Relaxed structures: amorphous SiO2/HfO2 with an oxide layer of 75% Ti and 25% Sc

Each slab has the added oxide between SiO2 below and HfO2 above. Learned potentials melted, quenched and relaxed it. DFT then relaxed only its middle, for up to 12 steps.

A slab (Hf24O111Sc2Si24Ti6), relaxed in r2SCAN:
167
Lattice="10.5 0 0 0 10.5 0 0 0 29" pbc="T T F"
O 3.506 0.895 5.211
O 6.03 0.002 5.338
O 8.492 1.073 5.439
O 0.724 1.404 5.361
O 3.828 8.836 5.65
Si 4.524 10.298 5.874
Si 2.151 1.126 6.094
Si 9.848 1.529 6.218
O 1.508 7.546 6.211
Si 7.138 0.727 6.284
O 4.62 3.964 6.323
O 7.426 4.479 6.267
O 1.972 4.996 6.42
O 9.909 5.659 6.501
O 9.697 3.078 6.625
Si 2.565 8.672 6.694
O 1.912 10.171 6.816
O 6.497 2.115 6.854
Si 6.124 3.7 6.926
Si 0.924 6.165 6.885
O 2.488 2.455 6.99
Si 3.104 3.962 6.99
Si 8.919 4.444 6.973
O 4.598 0.019 7.512
O 9.974 0.565 7.531
O 7.571 10.186 7.467
O 3.237 8.404 8.168
Si 8.942 10.105 8.35
O 6.092 4.233 8.469
O 3.309 4.565 8.455
O 0.801 6.593 8.454
O 8.658 4.427 8.591
O 9.435 8.549 8.584
Si 4.135 9.627 8.797
Si 10.39 7.541 9.413
Si 7.352 4.056 9.509
O 3.139 0.162 9.573
O 8.659 0.201 9.796
O 5.382 9.317 9.772
Si 3.18 4.165 10.056
O 7.59 2.574 10.184
O 9.292 6.722 10.21
O 3.903 2.7 10.294
O 0.9 8.259 10.514
O 10.164 2.189 10.636
Si 8.708 1.512 10.723
O 7.081 5.105 10.698
Si 3.381 1.215 10.78
O 1.684 3.934 10.772
O 3.836 5.462 10.81
Si 5.159 9.482 11.386
Si 0.92 2.633 11.547
O 2.002 1.431 11.566
Ti 8.421 5.969 11.577
O 4.431 0.401 11.728
O 4.255 8.155 11.676
O 9.479 4.701 12.045
Si 3.854 6.6 11.962
Si 1.114 7.986 12.095
O 8.502 0.836 12.194
O 6.527 9.562 12.213
O 2.244 6.776 12.373
O 10.338 7.179 12.685
O 1.45 9.311 12.968
O 0.502 3.01 13.052
O 4.914 6.144 13.083
O 7.612 6.812 13.09
Si 7.579 10.403 13.142
Hf 0.637 5.08 13.192
O 2.449 4.448 13.814
Si 6.247 6.536 13.919
O 6.974 1.053 14.15
O 8.174 9.251 14.135
Sc 9.472 7.379 14.561
Si 1.267 9.662 14.572
O 0.389 0.56 14.777
O 3.59 2.117 14.795
O 6.64 5.23 14.812
O 10.235 5.568 14.782
O 5.929 7.785 14.915
Si 2.906 3.59 15.058
O 0.532 8.427 15.258
O 2.712 9.992 15.279
Ti 0.015 1.971 15.783
O 3.909 4.59 15.842
Ti 3.93 0.691 15.869
Ti 7.1 1.309 15.93
Ti 7.064 8.94 15.859
O 5.575 10.393 15.997
O 1.61 3.078 16.07
O 8.731 2.483 16.154
O 8.33 7.627 16.289
O 5.683 2.595 16.378
Hf 5.752 4.679 16.39
O 8.119 10.384 16.417
O 0.185 1.392 17.516
O 3.55 1.235 17.681
O 6.048 6.186 17.759
O 0.071 6.663 18.007
O 6.729 8.714 18.017
O 6.987 3.898 18.062
O 3.454 6.603 18.088
O 3.549 9.005 18.084
O 0.111 9.163 18.068
O 7.013 1.354 18.159
O 3.554 3.728 18.242
O 10.469 3.826 18.161
Hf 8.945 7.961 18.174
Hf 1.767 2.712 18.264
Hf 8.721 2.654 18.338
Hf 1.763 7.787 18.417
Hf 5.271 2.458 18.471
Ti 5.06 7.73 18.555
Hf 10.415 5.282 19.543
O 8.55 6.429 19.454
Sc 6.938 10.31 19.542
Hf 3.487 10.406 19.529
Hf 0.03 0.003 19.555
O 1.77 1.151 19.588
Hf 3.448 5.245 19.608
Hf 6.863 5.299 19.563
O 9.015 1.249 19.68
O 5.119 1.054 19.832
O 1.698 6.397 19.882
O 8.743 9.163 19.912
O 1.704 3.894 19.987
O 5.281 3.875 20.024
O 8.663 3.949 20.005
O 5.159 6.492 20.006
O 5.173 9.049 20.017
O 1.768 9.096 20.025
O 3.455 5.02 21.677
O 6.96 5.019 21.672
O 10.47 5.02 21.676
O 3.464 10.269 21.684
O 6.967 10.27 21.686
O 10.469 10.271 21.68
O 3.467 2.493 21.877
O 6.971 2.494 21.874
O 10.469 2.493 21.879
O 3.462 7.744 21.878
O 6.964 7.744 21.869
O 10.463 7.745 21.872
Hf 1.717 3.611 22.165
Hf 5.217 3.61 22.158
Hf 8.72 3.608 22.161
Hf 1.713 8.861 22.165
Hf 5.214 8.861 22.168
Hf 8.715 8.861 22.164
Hf 3.468 1.024 23.268
Hf 6.97 1.026 23.268
Hf 10.469 1.022 23.268
Hf 3.46 6.271 23.262
Hf 6.962 6.274 23.257
Hf 10.463 6.275 23.262
O 1.714 4.981 23.639
O 5.21 4.98 23.627
O 8.713 4.983 23.628
O 1.716 10.23 23.64
O 5.217 10.231 23.641
O 8.722 10.231 23.638
O 1.72 2.173 23.695
O 5.221 2.173 23.688
O 8.718 2.174 23.695
O 1.709 7.424 23.692
O 5.215 7.421 23.69
O 8.71 7.423 23.689

A slab (Hf24O111Sc2Si24Ti6), relaxed in r2SCAN:
167
Lattice="10.5 0 0 0 10.5 0 0 0 29" pbc="T T F"
O 3.889 1.062 5.437
O 4.682 3.587 5.353
O 5.248 6.187 5.43
O 7.399 4.626 5.465
O 4.439 8.883 5.527
O 2.062 2.992 5.79
Si 5.783 4.693 5.848
O 0.279 1.008 5.869
O 9.86 3.636 6.041
Si 3.622 2.554 6.076
O 8.658 9.953 6.126
O 9.553 6.292 6.199
Si 5.192 7.603 6.225
Si 4.602 10.347 6.234
O 6.201 0.14 6.402
Si 0.587 2.57 6.361
Si 8.778 4.847 6.365
O 6.732 8.081 6.502
O 0.325 8.695 6.636
Si 10.162 10.208 6.667
Si 7.301 9.563 6.904
Si 10.303 7.266 7.29
O 5.727 4.439 7.441
O 4.367 7.405 7.595
O 3.867 2.398 7.695
O 4.069 10.345 7.779
O 8.222 4.952 7.912
O 1.017 6.368 7.906
O 0.714 2.523 7.977
O 10.142 0.188 8.221
O 9.318 7.638 8.534
O 7.586 9.566 8.507
Si 6.739 4.906 8.598
Si 4.22 1.172 8.721
Si 10.347 1.604 8.988
Si 4.479 6.776 9.069
O 3.276 5.722 9.185
O 5.971 6.188 9.166
O 5.761 1.212 9.292
O 8.976 2.355 9.401
Si 1.713 6.153 9.364
Si 8.416 8.541 9.506
O 6.785 3.782 9.741
O 3.344 1.141 10.023
O 1.692 7.583 10.15
O 4.258 8.007 10.174
O 0.653 1.277 10.329
O 1.097 5.01 10.315
O 7.309 7.795 10.383
Si 8.018 3.076 10.494
Si 6.299 0.759 10.706
O 9.357 9.126 10.715
Si 2.844 8.361 10.983
Si 2.083 1.269 11.117
O 2.37 9.883 11.247
O 7.342 1.783 11.311
O 2.422 2.914 11.285
O 8.659 4.191 11.43
O 5.849 9.992 11.46
Si 1.877 4.362 11.629
O 5.557 6.32 11.774
Ti 6.197 8.039 11.845
O 2.998 5.318 12.247
Si 9.346 8.415 12.199
O 9.808 6.854 12.258
O 3.079 7.935 12.546
O 0.644 4.193 12.722
O 1.706 1.088 12.759
Ti 9.521 5.07 12.797
O 7.835 8.423 12.859
Ti 4.354 6.276 13.114
O 10.242 9.467 13.099
Sc 2.288 9.704 13.378
O 5.555 7.923 13.629
O 9.067 2.958 13.824
Sc 0.484 2.287 13.948
O 4.922 5.125 14.319
O 8.909 5.302 14.5
O 3.638 10.168 14.654
Ti 7.097 8.398 14.786
Si 10.164 9.629 14.764
O 1.773 3.311 14.973
O 1.135 8.839 14.975
O 10.456 0.66 15.216
O 4.87 2.073 15.226
Si 8.653 3.795 15.171
O 8.921 8.808 15.292
O 6.439 9.964 15.347
O 0.97 6.247 15.597
Ti 4.889 0.338 15.679
O 7.172 3.763 15.797
Hf 5.178 3.902 15.918
O 6.816 7.102 15.969
Si 1.528 7.691 16.087
Ti 1.65 4.551 16.217
O 9.794 3.286 16.257
O 3.095 7.662 16.394
O 3.345 4.978 16.474
O 0.764 8.241 17.439
Hf 10.345 1.677 17.467
O 4.5 0.118 17.571
O 1.735 3.063 17.643
O 4.693 2.869 17.722
O 5.38 5.282 17.723
O 1.496 0.475 17.84
O 8.865 0.49 17.78
O 8.663 5.428 17.904
Hf 6.97 6.608 17.868
Hf 3.658 6.607 18.018
O 1.428 5.701 18.078
Hf 3.181 1.659 18.267
Hf 10.134 6.836 18.45
O 5.391 7.787 18.444
O 8.329 8.016 18.352
O 10.15 2.985 19.088
O 3.064 8.265 19.183
Hf 1.431 9.48 19.319
Hf 4.876 9.517 19.298
Hf 8.642 9.761 19.329
O 6.874 2.974 19.425
Hf 5.155 3.985 19.398
Hf 1.519 4.17 19.416
Hf 8.467 4.087 19.47
O 3.401 5.454 19.738
O 3.252 0.258 19.848
O 3.217 2.935 19.799
O 6.817 5.543 19.849
O 10.365 8.26 19.791
O 6.722 10.296 19.765
O 10.348 0.292 19.912
O 10.273 5.437 19.949
O 1.534 4.311 21.515
O 5.033 4.311 21.514
O 8.528 4.313 21.517
O 1.544 9.561 21.511
O 5.045 9.561 21.515
O 8.54 9.563 21.512
O 1.537 1.59 21.705
O 5.038 1.589 21.712
O 8.537 1.593 21.708
O 1.538 6.84 21.709
O 5.04 6.84 21.711
O 8.539 6.841 21.71
Hf 3.287 0.476 21.995
Hf 6.788 0.476 21.998
Hf 10.287 0.478 21.99
Hf 3.288 5.727 21.995
Hf 6.787 5.726 21.999
Hf 10.287 5.727 21.997
Hf 1.534 3.062 23.098
Hf 5.034 3.064 23.1
Hf 8.534 3.063 23.102
Hf 1.541 8.315 23.097
Hf 5.042 8.314 23.101
Hf 8.541 8.314 23.098
O 3.282 1.919 23.52
O 6.786 1.916 23.526
O 10.287 1.915 23.522
O 3.283 4.361 23.472
O 6.778 4.358 23.475
O 10.28 4.358 23.471
O 3.29 7.17 23.52
O 6.792 7.166 23.526
O 10.291 7.168 23.525
O 3.292 9.612 23.472
O 6.793 9.61 23.474
O 10.29 9.61 23.464

A slab (Hf24O111Sc2Si24Ti6), relaxed in r2SCAN:
167
Lattice="10.5 0 0 0 10.5 0 0 0 29" pbc="T T F"
O 6.951 3.549 5.319
O 6.337 0.711 5.388
O 8.089 6.135 5.644
O 4.456 2.57 5.689
O 9.718 8.455 5.701
Si 6.037 2.273 5.83
O 7.079 8.586 5.871
O 1.895 8.942 5.853
O 0.237 0.528 5.995
Si 8.378 7.651 6.236
O 2.039 2.406 6.326
Si 7.242 4.876 6.291
Si 0.393 9.435 6.294
Si 6.135 9.835 6.31
O 3.613 6.975 6.38
O 4.548 9.423 6.36
O 5.799 5.492 6.684
Si 3.227 8.515 6.708
O 9.952 2.892 6.817
Si 0.662 1.818 6.902
Si 3.451 2.865 6.945
O 3.433 4.455 7.227
Si 4.321 5.8 7.25
O 6.229 2.314 7.428
O 8.01 4.345 7.635
O 8.595 7.397 7.824
O 6.647 10.227 7.807
O 0.296 9.447 7.907
Si 8.977 3.139 8.099
O 2.76 8.645 8.282
Si 6.831 1.205 8.428
O 3.767 2.085 8.362
O 0.946 1.65 8.512
O 8.358 1.677 8.53
O 4.397 6.359 8.747
Si 1.286 8.733 8.969
O 0.512 7.299 9.146
Si 9.385 7.379 9.248
O 9.83 3.571 9.38
O 5.846 1.32 9.754
Si 4.298 1.853 9.847
Si 0.564 2.599 9.789
O 1.785 3.623 9.991
O 8.971 8.766 10.001
Si 4.644 6.178 10.342
O 9.079 6.185 10.289
O 3.121 0.898 10.4
O 1.609 9.296 10.446
O 4.193 3.137 10.822
O 5.895 5.232 10.775
O 4.946 7.669 10.893
O 3.298 5.561 11.028
O 0.11 1.741 11.063
Si 2.849 4 11.133
O 6.826 9.484 11.289
Si 2.534 10.267 11.361
Si 8.411 9.064 11.487
Si 5.379 8.907 11.792
Si 9.111 6.131 11.922
O 3.978 9.754 11.987
O 9.335 10.199 12.164
Si 6.427 4.952 12.306
O 8.043 4.975 12.26
O 8.478 7.638 12.344
Si 10.492 0.843 12.416
O 1.522 0.213 12.544
O 2.091 3.655 12.525
O 0.017 5.789 12.688
O 6.027 3.55 12.99
O 5.799 6.135 13.209
O 5.704 8.846 13.393
O 10.104 1.692 13.715
Ti 1.163 4.671 13.716
O 4.829 1.599 14.147
Si 5.973 2.736 14.394
Ti 4.777 10.292 14.363
Hf 6.721 7.366 14.483
O 2.607 5.232 14.607
O 7.383 1.999 14.739
O 8.103 6.044 14.736
O 3.262 9.399 14.777
O 8.024 8.838 14.925
O 0.031 3.995 15.062
Hf 9.231 2.073 15.503
O 5.508 3.748 15.644
O 5.42 9.956 15.948
O 9.81 0.151 16.007
Hf 4.035 5.386 16.03
O 5.405 7.144 15.997
Hf 9.328 5.43 16.061
O 10.279 7.397 16.1
Ti 9.168 8.993 16.225
Ti 3.791 8.689 16.386
O 8.318 3.709 16.488
O 2.886 7.046 16.542
O 2.288 9.291 17.3
O 3.003 4.659 17.491
O 8.129 6.06 17.61
O 7.694 1.56 17.679
O 10.375 2.026 17.688
Hf 6.544 3.413 17.669
O 7.654 8.949 17.679
O 5.297 1.724 17.805
O 5.504 5.324 17.817
O 0.234 5.399 17.799
Hf 1.122 7.357 17.782
O 2.441 1.83 17.851
O 10.37 9.018 18
Hf 1.178 0.303 18.142
O 4.925 8.835 18.061
Hf 6.393 7.164 18.203
Ti 6.445 0.195 18.272
Sc 1.387 3.581 18.255
O 7.926 3.739 19.177
O 2.622 7.406 19.247
Hf 3.873 1.883 19.335
Hf 9.056 1.969 19.278
Hf 9.182 5.449 19.322
Sc 4 5.131 19.367
Hf 8.944 8.874 19.442
Ti 3.701 8.811 19.529
O 7.87 0.135 19.601
O 2.726 10.445 19.553
O 5.264 3.51 19.675
O 7.825 7.203 19.717
O 10.438 7.152 19.695
O 5.312 0.199 19.784
O 10.469 0.315 19.78
O 2.695 3.56 19.75
O 10.394 3.662 19.79
O 5.16 7.094 19.818
O 9.323 1.892 21.443
O 9.323 5.393 21.445
O 4.074 8.892 21.45
O 9.324 8.892 21.445
O 4.072 1.893 21.45
O 4.073 5.392 21.451
O 1.351 1.887 21.645
O 6.599 1.888 21.646
O 1.351 5.388 21.644
O 6.6 5.389 21.645
O 1.352 8.888 21.642
O 6.601 8.887 21.646
Hf 0.239 0.138 21.929
Hf 5.488 0.137 21.935
Hf 0.238 3.638 21.928
Hf 5.487 3.638 21.934
Hf 0.238 7.138 21.928
Hf 5.487 7.138 21.934
Hf 2.824 1.886 23.035
Hf 8.076 1.887 23.029
Hf 2.823 5.387 23.034
Hf 8.075 5.387 23.03
Hf 2.823 8.886 23.033
Hf 8.076 8.886 23.032
O 4.119 0.139 23.407
O 9.37 0.141 23.402
O 4.119 3.639 23.408
O 9.37 3.639 23.401
O 4.119 7.14 23.408
O 9.371 7.14 23.402
O 1.679 0.137 23.457
O 6.931 0.137 23.457
O 1.678 3.638 23.456
O 6.93 3.638 23.456
O 1.678 7.137 23.455
O 6.93 7.137 23.459

A slab (Hf24O111Sc2Si24Ti6), relaxed in r2SCAN:
167
Lattice="10.5 0 0 0 10.5 0 0 0 29" pbc="T T F"
O 7.549 8.555 5.352
O 9.002 6.321 5.533
O 10.416 8.448 5.488
O 5.518 10.246 5.696
O 6.22 2.295 5.883
Si 8.935 7.883 5.893
O 3.552 1.296 5.993
O 8.865 1.651 6.076
O 2.024 6.709 6.145
O 2.268 9.375 6.105
O 0.997 1.225 6.222
O 8.237 4.099 6.343
O 0.493 4.634 6.291
Si 5.123 1.172 6.373
Si 1.264 8.144 6.392
Si 6.49 9.203 6.431
Si 2.34 0.419 6.627
Si 7.66 2.62 6.595
Si 9.44 5.14 6.561
Si 10.136 1.412 7.046
Si 1.809 5.321 7.012
O 3.163 4.462 7.314
O 5.609 8.139 7.286
O 8.773 8.165 7.501
O 7.305 10.165 7.479
O 9.89 0.076 7.925
O 0.75 8.021 7.941
O 5.156 1.197 8.011
O 9.471 5.821 8.039
O 10.246 2.674 8.075
O 2.434 0.303 8.237
O 7.465 2.416 8.199
Si 8.641 9.618 8.203
O 1.423 5.681 8.565
O 5.323 3.706 8.711
Si 4.047 4.688 8.706
O 4.529 6.225 8.717
Si 0.167 6.698 8.737
Si 5.025 7.752 8.762
Si 6.013 2.256 8.908
O 3.753 8.69 9.178
Si 3.025 10.102 9.553
Si 10.428 2.628 9.731
O 8.456 9.562 9.79
O 6.101 8.078 9.928
O 3.234 3.941 9.951
O 3.723 1.031 10.077
O 1.405 2.126 10.207
O 10.331 6.954 10.283
O 9.378 1.558 10.374
O 10.284 4.083 10.382
O 6.06 1.911 10.483
Si 2.942 2.44 10.532
O 1.968 9.713 10.691
Si 8.949 0.118 10.961
Ti 6.501 9.146 11.421
Ti 10.36 5.54 11.471
Si 5.116 1.363 11.728
O 10.102 9.858 11.742
O 5.04 10.21 11.752
O 7.63 0.059 11.857
O 3.701 2.3 12.011
Si 1.161 9.953 12.068
O 8.804 5.317 12.338
O 1.202 5.752 12.664
O 1.431 0.881 12.76
O 6.848 8.039 12.771
O 5.857 1.737 13.116
O 1.467 8.757 13.108
Si 8.579 4.819 13.869
O 7.42 3.706 13.956
O 2.26 3.705 14.126
Hf 2.292 1.759 14.274
Ti 2.105 5.517 14.28
Si 6.261 2.664 14.378
O 9.881 3.981 14.372
O 3.104 7.358 14.547
Si 2.22 8.771 14.54
Ti 7 7.665 14.559
O 3.092 10.175 14.633
O 8.507 6.234 14.694
O 5.036 3.618 14.774
O 5.877 6.242 14.975
O 5.394 8.692 15.259
O 0.933 5.839 15.534
O 6.47 1.546 15.573
O 8.103 8.619 15.621
Sc 4.819 0.116 15.805
O 0.938 1.784 15.754
O 1.162 8.678 15.772
O 3.647 1.947 15.864
Ti 10.155 3.129 15.939
Ti 4.614 7.064 15.894
Sc 9.871 7.344 15.943
O 3.561 5.141 16
Si 4.215 3.561 16.209
O 8.615 2.837 16.721
O 5.455 3.366 17.347
O 0.421 3.95 17.403
O 3.201 7.208 17.389
O 3.271 10.371 17.432
O 8.639 7.133 17.499
O 5.758 7.336 17.456
O 5.868 10.459 17.537
O 8.354 0.029 17.632
O 2.977 3.486 17.567
Hf 7.178 1.695 17.698
Hf 2.004 5.428 17.674
O 0.643 7.071 17.71
O 0.721 0.006 17.771
Hf 2.099 1.577 17.831
Hf 7.393 8.714 17.831
Hf 1.906 8.788 17.956
O 3.427 5.364 19.129
Hf 4.691 7.002 19.148
Hf 9.782 0.088 19.153
O 8.724 1.932 19.185
Hf 4.604 3.635 19.188
Hf 9.861 3.636 19.2
Hf 9.764 6.917 19.213
Hf 4.625 10.437 19.175
O 3.526 1.685 19.264
O 8.75 5.196 19.333
O 3.472 8.756 19.384
O 8.737 8.775 19.386
O 6.067 1.822 19.485
O 0.831 1.903 19.477
O 0.843 5.276 19.553
O 5.847 5.27 19.63
O 0.771 8.781 19.631
O 6.073 8.789 19.568
O 10.161 0.046 21.243
O 10.157 3.554 21.244
O 10.158 7.047 21.243
O 4.91 0.048 21.252
O 4.905 3.551 21.254
O 4.906 7.048 21.253
O 2.187 0.043 21.442
O 7.435 0.045 21.444
O 2.185 3.543 21.445
O 7.432 3.547 21.449
O 2.185 7.042 21.448
O 7.434 7.045 21.449
Hf 1.075 1.792 21.727
Hf 6.322 1.795 21.737
Hf 1.071 5.293 21.73
Hf 6.32 5.297 21.739
Hf 1.075 8.792 21.728
Hf 6.323 8.796 21.737
Hf 3.657 0.042 22.835
Hf 8.911 0.044 22.829
Hf 3.655 3.542 22.838
Hf 8.91 3.546 22.831
Hf 3.657 7.042 22.838
Hf 8.911 7.044 22.832
O 4.953 1.796 23.209
O 10.205 1.798 23.197
O 4.95 5.297 23.212
O 10.203 5.298 23.205
O 4.952 8.795 23.209
O 10.205 8.794 23.2
O 2.51 1.791 23.259
O 7.765 1.795 23.259
O 2.51 5.29 23.261
O 7.763 5.295 23.262
O 2.51 8.794 23.259
O 7.764 8.797 23.26

A slab (Hf24O111Sc2Si24Ti6), relaxed in r2SCAN:
167
Lattice="10.5 0 0 0 10.5 0 0 0 29" pbc="T T F"
O 5.884 4.93 5.274
O 6.747 2.186 5.36
O 7.482 9.965 5.427
O 4.007 6.961 5.559
O 6.456 7.503 5.572
O 4.28 2.982 5.723
O 2.395 1.121 5.842
O 2.08 8.963 5.767
Si 5.82 3.424 5.93
O 1.711 3.65 5.926
O 1.597 6.34 5.896
Si 5.43 6.338 6.002
Si 7.099 0.85 6.227
Si 2.645 7.499 6.248
Si 7.484 8.54 6.238
O 9.919 5.189 6.346
O 8.898 7.745 6.285
Si 2.865 2.581 6.363
Si 1.023 4.974 6.537
Si 1.762 10.338 6.597
O 0.201 0.15 6.927
O 5.765 0.5 7.127
O 8.332 1.097 7.247
Si 9.241 6.435 7.175
O 6.34 3.605 7.471
O 5.428 6.012 7.617
O 7.07 8.876 7.786
O 7.943 5.783 7.867
O 2.886 7.628 7.853
O 3.097 2.569 7.963
O 2.472 10.2 8.041
Si 9.657 0.679 8.057
O 1.308 4.886 8.14
Si 6.574 5.019 8.254
O 10.321 6.966 8.296
Si 6.027 9.979 8.377
Si 3.154 8.936 8.775
O 10.076 2.051 8.851
O 4.735 9.194 8.905
Si 0.505 5.736 9.244
O 9.314 10.122 9.274
O 6.497 0.429 9.61
Si 3.205 2.646 9.565
O 6.472 5.035 9.848
O 10.138 4.519 9.931
O 4.059 3.967 9.97
Si 0.121 2.946 10.086
O 4.052 1.376 10.152
O 1.727 2.768 10.188
O 2.501 8.787 10.217
O 1.419 6.399 10.368
Si 5.583 1.202 10.736
Si 9.133 9.337 10.692
Si 5.412 4.162 10.841
O 10.472 8.472 10.88
O 6.119 2.719 11.024
Si 1.452 7.877 11.028
O 7.83 8.418 10.983
Sc 6.218 6.886 11.35
O 10.004 2.344 11.453
O 4.932 8.286 11.711
O 5.309 5.239 11.987
O 5.72 0.361 12.084
O 9.043 10.192 12.149
O 1.885 7.834 12.543
Ti 9.852 1.285 12.89
O 7.462 6.834 12.909
Ti 4.776 9.542 12.967
Ti 7.901 8.633 13.17
O 3.352 0.197 13.334
O 2.716 2.925 13.571
O 0.911 1.053 13.725
O 2.59 5.625 13.742
Si 2.408 7.217 13.938
O 8.62 2.011 13.963
Si 2.52 1.37 14.114
O 6.306 9.046 14.072
O 3.88 7.957 14.174
O 9.518 4.487 14.333
O 9.063 8.053 14.361
Si 3.019 4.246 14.497
O 4.663 4.262 14.696
Hf 8.296 6.043 14.674
Si 8.638 3.285 14.991
O 7.237 4.158 15.122
O 1.363 7.64 15.07
O 6.497 6.524 15.496
Ti 5.096 7.858 15.612
O 2.892 1.375 15.672
O 2.415 4.199 15.979
Ti 5.627 4.863 16.049
O 8.987 2.736 16.449
O 4.235 6.427 16.372
O 9.034 6.359 16.514
Hf 0.005 7.849 16.508
O 4.504 9.248 16.529
O 9.034 9.202 16.932
Sc 3.112 2.595 17.279
O 4.581 4.154 17.444
O 1.088 6.522 17.694
O 1.175 9.004 17.717
O 6.993 4.362 17.89
Hf 2.974 5.723 17.88
Hf 3.139 9.566 17.974
O 6.616 7.585 18.098
O 2.376 0.909 18.24
O 7.511 0.763 18.29
Hf 8.408 2.73 18.33
O 2.107 3.973 18.375
Hf 8.133 6.16 18.426
Ti 8.424 9.502 18.584
O 3.296 7.668 18.72
O 10.16 2.236 19.041
O 9.325 4.585 19.006
O 9.462 7.56 19.01
O 4.777 2.23 19.053
O 4.682 9.712 19.308
Hf 5.622 4.082 19.447
O 4.472 5.725 19.473
Hf 0.947 7.734 19.484
O 9.782 10.082 19.509
Hf 0.926 0.754 19.646
Hf 5.386 7.651 19.634
Hf 5.989 0.728 19.658
Hf 0.666 4.056 19.691
O 7.134 2.604 20.086
O 1.612 5.911 20.124
O 6.968 5.957 20.113
O 7.061 9.371 20.108
O 1.911 9.46 20.132
O 1.797 2.457 20.294
O 0.616 0.713 21.767
O 5.867 0.711 21.769
O 0.612 4.2 21.778
O 5.863 4.2 21.771
O 0.614 7.699 21.767
O 5.865 7.701 21.765
O 3.14 0.703 21.958
O 8.39 0.707 21.966
O 3.137 4.199 21.971
O 8.388 4.204 21.974
O 3.136 7.697 21.956
O 8.387 7.705 21.962
Hf 2.025 9.451 22.244
Hf 2.021 2.45 22.257
Hf 7.272 2.454 22.259
Hf 2.02 5.948 22.256
Hf 7.272 5.953 22.254
Hf 7.275 9.455 22.253
Hf 4.606 0.7 23.349
Hf 4.605 7.698 23.344
Hf 9.856 7.703 23.349
Hf 9.86 0.704 23.352
Hf 4.608 4.198 23.354
Hf 9.856 4.203 23.361
O 0.648 2.45 23.731
O 5.896 2.452 23.728
O 0.647 5.955 23.728
O 5.896 5.952 23.721
O 0.648 9.455 23.712
O 5.896 9.451 23.716
O 3.457 2.446 23.783
O 8.709 2.453 23.788
O 3.458 5.953 23.78
O 8.707 5.958 23.782
O 3.458 9.448 23.77
O 8.709 9.454 23.78
